Relaxed structures from a DFT study of As on Ga's site at the Ga core of the Frank partial of vacancy type in GaAs (F-43m)

They can include metastable forms and reference structures, such as a clean host or a free molecule. Learned potentials proposed many of the starting structures, and made any amorphous part.

The defect in the dipole's cell (As309Ga307), relaxed in r2SCAN:
616
Lattice="21.3215 -21.2769 -1.8854 20.0624 21.2769 1.9412 0 0 16.0337" pbc="T T T"
Ga 26.297 -11.03 0.034
As 26.302 -8.567 0.043
Ga 28.546 -7.575 0.013
As 33.092 -7.49 0.013
Ga 7.867 -6.648 0.043
Ga 35.285 -6.277 0.046
As 28.489 -5.15 0.031
Ga 24.026 -4.523 0.05
As 7.916 -4.178 0.032
Ga 30.593 -3.944 -0.009
As 35.296 -3.745 0.036
Ga 10.279 -3.625 -0.028
Ga 3.359 -2.963 0.029
Ga 37.652 -2.855 0.048
Ga 26.517 -1.219 -0.018
As 3.503 -0.477 0.042
As 37.722 -0.359 0.042
As 19.114 -18.346 0.085
Ga 21.501 -17.582 0.091
As 21.591 -15.118 0.073
Ga 23.948 -14.336 0.062
Ga 16.966 -14.089 0.074
As 23.978 -11.871 0.055
As 17.014 -11.627 0.071
Ga 19.359 -10.943 0.068
Ga 12.432 -10.409 0.077
As 19.391 -8.494 0.07
As 12.448 -7.955 0.091
Ga 21.714 -7.747 0.061
Ga 14.817 -7.395 0.064
As 21.725 -5.301 0.068
As 14.849 -4.964 0.069
Ga 17.195 -4.334 0.078
As 24.201 -2.093 0.078
As 17.251 -1.916 0.106
Ga 19.567 -1.181 0.091
Ga 12.7 -0.601 0.105
Ga 14.957 2.112 0.226
Ga 30.173 -1.638 0.465
As 12.602 1.73 0.879
Ga 9.476 7.565 1.791
As 7.363 6.181 1.942
As 14.097 7.647 1.928
As 9.536 10.024 1.882
Ga 11.699 11.306 1.905
Ga 27.463 -14.291 2.039
As 27.477 -11.787 2.046
Ga 29.686 -10.621 2.019
As 29.759 -8.156 2.035
Ga 31.928 -6.87 2.036
As 31.949 -4.386 2.005
As 4.509 -3.843 2.031
Ga 6.897 -3.173 2.034
Ga 34.075 -2.963 2.037
As 7.175 -0.658 2.026
As 34.075 -0.301 2.028
Ga 4.817 0.313 2.021
Ga 38.963 0.45 2.045
Ga 31.948 1.125 2.014
Ga 25.297 1.931 2.05
As 4.973 2.815 2.011
Ga 7.379 3.603 2.02
As 32.196 3.571 2.018
Ga 34.584 4.062 2.015
As 25.31 4.341 2.031
Ga 27.657 4.904 2.017
Ga 20.829 5.295 2.034
As 34.673 6.54 2.007
As 27.73 7.341 2.003
As 20.849 7.734 1.997
Ga 30.104 7.859 2
Ga 23.164 8.469 1.999
Ga 16.342 8.575 1.966
As 30.126 10.316 1.996
As 23.191 10.913 1.982
As 16.313 11.017 1.95
Ga 25.531 11.593 1.987
Ga 18.618 11.858 1.964
As 25.566 14.042 1.976
As 18.643 14.314 1.952
Ga 20.983 15.097 1.964
As 21.051 17.557 1.955
As 22.686 -18.411 2.1
Ga 17.949 -17.494 2.089
As 25.123 -15.149 2.069
As 18.069 -15.015 2.078
Ga 20.43 -14.28 2.079
As 20.484 -11.818 2.072
As 13.55 -11.342 2.07
Ga 22.82 -11.048 2.063
Ga 15.902 -10.721 2.076
As 22.842 -8.591 2.065
As 15.926 -8.271 2.079
Ga 25.151 -7.775 2.055
As 8.96 -7.575 2.054
Ga 18.274 -7.626 2.075
Ga 11.31 -6.971 2.066
As 25.123 -5.324 2.069
As 18.3 -5.19 2.082
As 11.325 -4.488 2.073
Ga 20.614 -4.456 2.074
Ga 27.382 -4.431 2.073
Ga 13.733 -4.121 2.073
As 20.712 -2.022 2.077
As 13.705 -1.726 2.083
Ga 23.03 -1.259 2.074
Ga 16.082 -1.083 2.092
As 22.989 1.169 2.06
As 16.258 1.309 2.101
Ga 18.526 2.087 2.074
As 18.54 4.516 2.051
Ga 13.998 5.254 2.134
As 27.514 -1.981 2.213
As 11.573 4.74 2.542
As 29.889 -1.675 2.951
As 12.746 1.492 3.393
As 10.853 6.879 3.666
As 30.511 0.494 3.934
Ga 12.903 8.27 3.911
As 12.896 10.703 3.927
As 15.157 14.239 3.94
As 17.511 17.591 3.942
As 19.978 20.871 3.946
As 12.449 -7.945 4.046
Ga 28.536 -7.553 4.041
Ga 30.572 -3.891 3.964
As 35.294 -3.747 4.045
Ga 3.359 -2.966 4.027
As 3.507 -0.481 4
As 37.723 -0.36 4.047
Ga 1.17 0.392 3.994
Ga 35.377 0.508 4.014
Ga 15.043 2.104 4.036
As 8.557 2.609 4.048
As 35.63 3.041 4.019
Ga 3.754 3.649 3.997
As 28.74 4.07 4.037
As 21.917 4.443 4.046
Ga 31.117 4.492 4.038
Ga 24.225 5.177 4.049
As 31.208 6.943 4.017
Ga 33.577 7.475 4.017
As 24.276 7.609 4.003
As 17.443 7.772 3.991
Ga 26.616 8.26 3.986
Ga 19.739 8.578 4.001
As 26.645 10.696 3.985
As 19.753 11.026 3.975
Ga 29.017 11.241 3.998
Ga 15.136 11.76 3.953
Ga 22.08 11.788 3.983
As 22.125 14.245 3.971
Ga 24.478 14.96 3.982
Ga 17.474 15.122 3.953
Ga 19.88 18.393 3.954
As 19.115 -18.348 4.097
Ga 21.502 -17.586 4.105
As 21.588 -15.122 4.086
Ga 23.945 -14.34 4.077
Ga 16.939 -14.123 4.079
As 23.971 -11.874 4.069
As 16.999 -11.655 4.076
Ga 19.346 -10.96 4.076
Ga 26.286 -11.029 4.052
Ga 12.437 -10.4 4.059
As 26.299 -8.563 4.06
As 19.379 -8.51 4.077
Ga 21.702 -7.762 4.073
As 33.091 -7.492 4.057
Ga 14.813 -7.377 4.088
Ga 7.86 -6.644 4.058
Ga 35.286 -6.277 4.054
As 21.706 -5.318 4.081
As 28.49 -5.134 4.092
As 14.838 -4.94 4.1
Ga 24.001 -4.537 4.089
Ga 17.189 -4.331 4.086
As 7.902 -4.171 4.063
Ga 37.651 -2.857 4.057
As 24.075 -2.106 4.122
As 17.247 -1.913 4.074
Ga 19.562 -1.174 4.066
Ga 12.706 -0.793 4.141
As 26.35 1.132 4.087
As 19.562 1.256 4.104
Ga 21.863 2.009 4.068
As 15.174 4.496 4.093
Ga 17.435 5.339 4.053
Ga 10.269 -3.649 4.179
Ga 8.25 0.106 4.15
Ga 26.339 -1.243 4.254
Ga 11.03 3.087 4.256
As 10.352 -1.23 4.82
Ga 28.566 1.777 4.813
Ga 9.562 7.323 5.79
As 9.6 9.874 5.835
As 7.352 6.144 5.904
As 13.999 7.514 5.943
Ga 11.696 11.291 5.938
As 27.493 -11.804 6.042
Ga 29.72 -10.667 5.959
As 29.781 -8.183 6.013
Ga 31.877 -6.744 6.016
As 31.856 -4.192 6.014
As 4.473 -3.858 6.04
Ga 34.079 -2.948 6.039
As 34.144 -0.351 6.028
Ga 4.67 0.334 6.03
Ga 31.918 0.778 6.015
As 4.956 2.817 6
As 32.136 3.352 5.993
Ga 7.379 3.596 6.02
Ga 34.514 3.99 6.018
As 25.336 4.336 6.045
Ga 27.672 5.032 6.019
As 34.641 6.485 6.02
As 27.713 7.433 6.007
As 20.86 7.726 6.002
Ga 30.104 7.878 6.016
Ga 16.255 8.506 5.985
Ga 23.172 8.471 6.005
As 30.132 10.33 6.007
As 23.192 10.913 5.989
As 16.289 10.97 5.962
Ga 25.536 11.574 5.994
Ga 18.598 11.835 5.975
As 25.565 14.028 5.988
As 18.634 14.298 5.961
Ga 20.976 15.088 5.97
As 21.049 17.551 5.959
As 22.698 -18.411 6.112
Ga 17.936 -17.498 6.094
As 25.142 -15.151 6.078
As 18.06 -15.019 6.087
Ga 20.421 -14.284 6.086
Ga 27.498 -14.312 6.051
As 20.477 -11.822 6.081
As 13.534 -11.332 6.075
Ga 22.812 -11.05 6.073
Ga 15.894 -10.743 6.079
As 22.838 -8.594 6.076
As 15.92 -8.298 6.08
Ga 25.145 -7.77 6.068
As 8.974 -7.58 6.06
Ga 18.263 -7.639 6.082
Ga 11.358 -7.1 6.078
As 25.134 -5.325 6.086
As 18.282 -5.205 6.088
As 11.41 -4.672 6.087
Ga 20.593 -4.469 6.085
Ga 27.377 -4.371 6.127
Ga 13.744 -4.018 6.106
Ga 6.839 -3.173 6.064
As 20.623 -2.035 6.094
As 13.852 -1.573 6.148
Ga 22.924 -1.267 6.106
Ga 16.2 -1.04 6.094
As 6.927 -0.643 6.085
Ga 38.969 0.447 6.054
As 22.929 1.161 6.078
As 16.055 1.362 6.144
Ga 25.208 1.911 6.089
Ga 18.388 2.101 6.092
As 18.51 4.527 6.078
Ga 13.902 5.066 6.08
Ga 20.811 5.284 6.051
As 27.65 -1.969 6.203
As 12.111 3.424 6.389
As 10.384 -1.193 7.346
Ga 28.598 1.784 7.289
As 10.709 6.854 7.845
Ga 12.838 8.185 7.943
As 12.887 10.645 7.941
As 15.152 14.234 7.949
Ga 28.543 -7.624 8.039
As 33.064 -7.437 8.024
As 7.917 -4.177 8.049
Ga 10.28 -3.624 7.988
Ga 3.359 -2.963 8.046
Ga 29.482 -1.709 8.017
Ga 8.336 0.201 7.965
Ga 1.169 0.393 8.032
As 30.53 0.462 8.023
As 8.59 2.817 8.048
As 35.616 3.033 8.027
Ga 3.775 3.649 8.005
As 28.727 4.089 8.008
Ga 31.116 4.438 7.995
Ga 24.224 5.188 8.029
As 31.208 6.906 8.005
Ga 33.565 7.477 8.017
As 24.27 7.617 8.018
As 17.452 7.77 7.986
Ga 26.612 8.257 8.028
Ga 19.746 8.574 7.996
As 26.642 10.692 8.009
As 19.754 11.022 7.981
Ga 29.011 11.241 8.008
Ga 15.12 11.747 7.957
Ga 22.078 11.783 7.99
As 22.116 14.238 7.978
Ga 24.465 14.949 7.986
Ga 17.472 15.119 7.961
As 17.514 17.591 7.95
Ga 19.886 18.396 7.962
As 20.002 20.874 7.954
As 19.111 -18.349 8.099
Ga 21.497 -17.585 8.107
As 21.586 -15.123 8.088
Ga 23.944 -14.342 8.079
Ga 16.945 -14.111 8.091
As 23.972 -11.88 8.072
As 17 -11.647 8.087
Ga 19.345 -10.959 8.085
Ga 26.291 -11.045 8.053
Ga 12.429 -10.414 8.091
As 26.294 -8.589 8.062
As 19.375 -8.511 8.087
As 12.444 -7.96 8.107
Ga 21.695 -7.765 8.081
Ga 14.811 -7.4 8.079
Ga 7.867 -6.647 8.059
Ga 35.278 -6.266 8.06
As 21.694 -5.323 8.089
As 28.53 -5.224 8.07
As 14.841 -4.969 8.084
Ga 23.988 -4.546 8.089
Ga 17.185 -4.338 8.095
Ga 30.549 -3.85 8.066
As 35.285 -3.742 8.052
Ga 37.644 -2.859 8.062
As 24.019 -2.117 8.118
As 17.222 -1.919 8.119
Ga 26.286 -1.29 8.099
Ga 19.527 -1.177 8.107
Ga 12.704 -0.601 8.121
As 3.503 -0.477 8.059
As 37.716 -0.362 8.057
Ga 35.363 0.505 8.055
As 26.383 1.106 8.063
As 19.558 1.253 8.07
Ga 21.854 2.013 8.079
As 21.92 4.446 8.052
As 15.114 4.511 8.125
Ga 17.391 5.339 8.088
Ga 14.957 2.107 8.245
Ga 10.734 4.347 8.165
As 12.6 1.73 8.899
Ga 9.477 7.566 9.802
As 14.101 7.641 9.945
As 9.539 10.026 9.892
Ga 11.686 11.343 9.916
Ga 29.694 -10.633 10.035
As 31.907 -4.288 10.04
As 4.51 -3.843 10.048
As 7.177 -0.658 10.042
As 34.074 -0.319 10.048
Ga 4.819 0.313 10.038
Ga 31.875 0.967 10.03
As 4.973 2.814 10.027
As 32.157 3.454 10.02
Ga 7.38 3.604 10.036
Ga 34.54 4.019 10.029
As 25.297 4.35 10.049
Ga 27.644 4.91 10.033
As 7.364 6.181 9.957
As 34.651 6.506 10.023
As 27.726 7.344 10.017
As 20.848 7.735 10.016
Ga 30.103 7.848 10.01
Ga 23.162 8.473 10.019
Ga 16.344 8.574 9.983
As 30.125 10.307 10.008
As 23.191 10.916 10
As 16.314 11.016 9.967
Ga 25.531 11.593 10.002
Ga 18.619 11.857 9.981
As 25.566 14.042 9.992
As 18.644 14.313 9.969
Ga 20.983 15.096 9.981
As 21.051 17.556 9.972
As 22.684 -18.412 10.116
Ga 17.945 -17.496 10.102
As 25.122 -15.152 10.086
As 18.068 -15.017 10.094
Ga 20.428 -14.282 10.094
Ga 27.464 -14.294 10.055
As 20.483 -11.82 10.088
As 27.479 -11.794 10.062
As 13.548 -11.344 10.085
Ga 22.819 -11.049 10.079
Ga 15.9 -10.724 10.091
As 22.844 -8.592 10.08
As 15.92 -8.275 10.095
As 29.773 -8.175 10.054
Ga 25.153 -7.765 10.068
As 8.96 -7.575 10.069
Ga 18.266 -7.632 10.092
Ga 11.309 -6.971 10.081
Ga 31.902 -6.792 10.051
As 25.156 -5.316 10.076
As 18.284 -5.196 10.1
As 11.324 -4.488 10.09
Ga 20.595 -4.462 10.094
Ga 27.418 -4.376 10.062
Ga 13.732 -4.122 10.091
Ga 6.898 -3.172 10.051
Ga 34.065 -2.947 10.054
As 20.636 -2.025 10.104
As 27.718 -1.948 10.08
As 13.703 -1.726 10.104
Ga 22.923 -1.249 10.103
Ga 16.079 -1.083 10.118
Ga 38.96 0.448 10.059
As 22.982 1.176 10.081
As 16.256 1.307 10.123
Ga 25.298 1.944 10.065
Ga 18.522 2.086 10.098
As 18.54 4.516 10.072
Ga 20.828 5.296 10.056
Ga 13.998 5.249 10.152
As 11.572 4.741 10.559
As 12.746 1.492 11.414
As 10.851 6.882 11.681
Ga 12.899 8.277 11.919
As 12.892 10.712 11.928
Ga 28.521 -7.588 12.044
As 33.089 -7.487 12.046
Ga 30.568 -3.869 12.032
Ga 3.359 -2.966 12.043
As 3.507 -0.482 12.016
Ga 1.169 0.391 12.009
As 30.546 0.485 12.047
Ga 35.379 0.507 12.038
As 35.627 3.041 12.036
Ga 3.753 3.647 12.013
Ga 31.123 4.477 12.029
As 31.211 6.933 12.021
Ga 33.576 7.474 12.029
As 24.275 7.613 12.023
As 17.444 7.772 12.009
Ga 26.615 8.263 12.001
Ga 19.74 8.579 12.02
As 26.645 10.698 12.001
As 19.754 11.027 11.993
Ga 29.018 11.241 12.01
Ga 15.134 11.765 11.966
Ga 22.08 11.789 12.002
As 15.153 14.243 11.952
As 22.125 14.246 11.988
Ga 24.479 14.96 11.998
Ga 17.471 15.122 11.968
As 17.508 17.591 11.956
Ga 19.877 18.393 11.969
As 19.977 20.87 11.96
As 19.114 -18.348 12.112
Ga 21.501 -17.587 12.121
As 21.587 -15.124 12.101
Ga 23.942 -14.345 12.093
Ga 16.955 -14.105 12.096
As 23.966 -11.881 12.085
As 17.007 -11.643 12.092
Ga 19.352 -10.954 12.092
Ga 26.28 -11.042 12.066
Ga 12.439 -10.396 12.074
As 26.288 -8.584 12.071
As 19.382 -8.506 12.093
As 12.45 -7.942 12.063
Ga 21.703 -7.761 12.085
Ga 14.814 -7.375 12.106
Ga 7.861 -6.645 12.074
Ga 35.284 -6.275 12.069
As 21.705 -5.319 12.09
As 28.519 -5.197 12.059
As 14.837 -4.939 12.119
Ga 24.001 -4.545 12.074
Ga 17.187 -4.33 12.108
As 7.902 -4.171 12.08
As 35.293 -3.746 12.055
Ga 37.649 -2.858 12.072
As 24.053 -2.115 12.077
As 17.24 -1.912 12.108
Ga 29.535 -1.708 12.117
Ga 26.324 -1.285 12.088
Ga 19.551 -1.172 12.111
As 37.725 -0.361 12.061
As 26.389 1.11 12.068
As 19.564 1.259 12.128
Ga 21.866 2.01 12.088
Ga 15.042 2.102 12.058
As 8.557 2.609 12.066
As 28.738 4.099 12.054
As 21.918 4.445 12.068
As 15.175 4.494 12.112
Ga 24.225 5.183 12.07
Ga 17.435 5.339 12.073
Ga 10.27 -3.649 12.197
Ga 12.707 -0.793 12.163
Ga 8.251 0.107 12.167
Ga 11.03 3.087 12.274
As 10.352 -1.23 12.839
Ga 28.611 1.8 12.789
Ga 9.562 7.323 13.808
As 7.351 6.143 13.922
As 9.601 9.872 13.857
Ga 11.694 11.296 13.938
Ga 29.719 -10.666 13.983
As 29.774 -8.185 14.029
Ga 31.905 -6.81 14.041
Ga 27.394 -4.365 14.033
As 31.913 -4.303 14.024
As 27.722 -1.96 13.986
As 34.153 -0.341 14.049
Ga 4.669 0.333 14.047
Ga 31.992 0.909 13.997
As 4.955 2.816 14.017
As 32.177 3.439 14.017
Ga 7.379 3.596 14.038
Ga 34.547 4.032 14.036
Ga 27.68 5.049 14.038
As 34.661 6.516 14.036
As 27.716 7.447 14.025
As 13.997 7.518 13.952
As 20.861 7.727 14.021
Ga 30.109 7.883 14.02
Ga 16.253 8.508 14
Ga 23.174 8.471 14.025
As 30.135 10.334 14.018
As 23.193 10.913 14.008
As 16.287 10.972 13.976
Ga 25.537 11.574 14.012
Ga 18.596 11.836 13.991
As 25.566 14.028 14.006
As 18.632 14.299 13.976
Ga 20.975 15.089 13.987
As 21.048 17.552 13.975
As 22.697 -18.41 14.129
Ga 17.945 -17.491 14.112
As 25.141 -15.151 14.095
As 18.069 -15.011 14.104
Ga 20.428 -14.279 14.103
Ga 27.498 -14.312 14.069
As 20.484 -11.815 14.097
As 27.493 -11.804 14.059
As 13.544 -11.313 14.092
Ga 22.817 -11.044 14.089
Ga 15.905 -10.729 14.096
As 22.844 -8.587 14.089
As 15.93 -8.286 14.098
Ga 25.151 -7.763 14.075
As 8.975 -7.581 14.077
Ga 18.274 -7.629 14.099
Ga 11.359 -7.099 14.095
As 25.147 -5.315 14.077
As 18.296 -5.195 14.106
As 11.41 -4.671 14.105
Ga 20.609 -4.461 14.098
Ga 13.745 -4.018 14.126
As 4.473 -3.858 14.057
Ga 6.839 -3.174 14.081
Ga 34.083 -2.964 14.058
As 20.679 -2.028 14.117
Ga 23.002 -1.27 14.115
Ga 16.201 -1.04 14.126
As 6.926 -0.643 14.102
Ga 38.97 0.448 14.07
As 22.958 1.159 14.089
Ga 25.242 1.898 14.063
Ga 18.39 2.103 14.113
As 25.351 4.329 14.054
As 18.511 4.529 14.098
Ga 13.9 5.069 14.094
Ga 20.812 5.285 14.071
As 13.853 -1.574 14.172
As 16.058 1.362 14.164
As 12.11 3.427 14.408
Ga 28.619 1.822 15.262
As 10.381 -1.194 15.365
As 10.708 6.856 15.865
As 12.886 10.644 15.945
Ga 8.334 0.202 15.983
Ga 1.168 0.394 16.049
As 30.651 0.624 16.027
As 35.627 3.048 16.044
Ga 3.774 3.649 16.022
As 28.757 4.114 16.022
Ga 31.141 4.5 16.01
Ga 24.234 5.176 16.041
As 31.219 6.952 16.022
Ga 33.582 7.5 16.033
As 24.275 7.608 16.034
As 17.45 7.773 16.002
Ga 12.838 8.186 15.953
Ga 26.614 8.258 16.049
Ga 19.745 8.576 16.013
As 26.643 10.693 16.028
As 19.753 11.024 15.998
Ga 29.012 11.24 16.023
Ga 15.118 11.746 15.973
Ga 22.078 11.784 16.007
As 15.152 14.233 15.962
As 22.115 14.239 15.995
Ga 24.464 14.949 16.003
Ga 17.471 15.12 15.977
As 17.514 17.593 15.966
Ga 19.886 18.396 15.978
As 20.003 20.874 15.97
Ga 35.375 0.513 16.069
As 26.426 1.154 16.07
As 19.571 1.25 16.084
Ga 21.869 2.007 16.086
As 8.588 2.816 16.065
As 21.927 4.441 16.068
As 15.113 4.516 16.14
Ga 17.389 5.343 16.105
Ga 10.733 4.351 16.183
